Relaxed structures from a DFT study of gaseous InBr; name: indium monobromide

They can include metastable forms and fragments. An ion may have rearranged or come apart. Learned potentials proposed many of the starting structures.

The neutral form of InBr (1 Br and 1 In atoms, singlet), relaxed in ωB97X-D3(BJ):
2
pbc="F F F"
In 0.309 1.068 -0.604
Br -0.309 -1.068 0.604

The cation of InBr (1 Br and 1 In atoms, charge +1, doublet), relaxed in ωB97X-D3(BJ):
2
pbc="F F F"
In 0.292 1.014 -0.598
Br -0.292 -1.014 0.598

The anion of InBr (1 Br and 1 In atoms, charge -1, doublet), relaxed in ωB97X-D3(BJ):
2
pbc="F F F"
In 0.324 1.126 -0.664
Br -0.324 -1.126 0.664
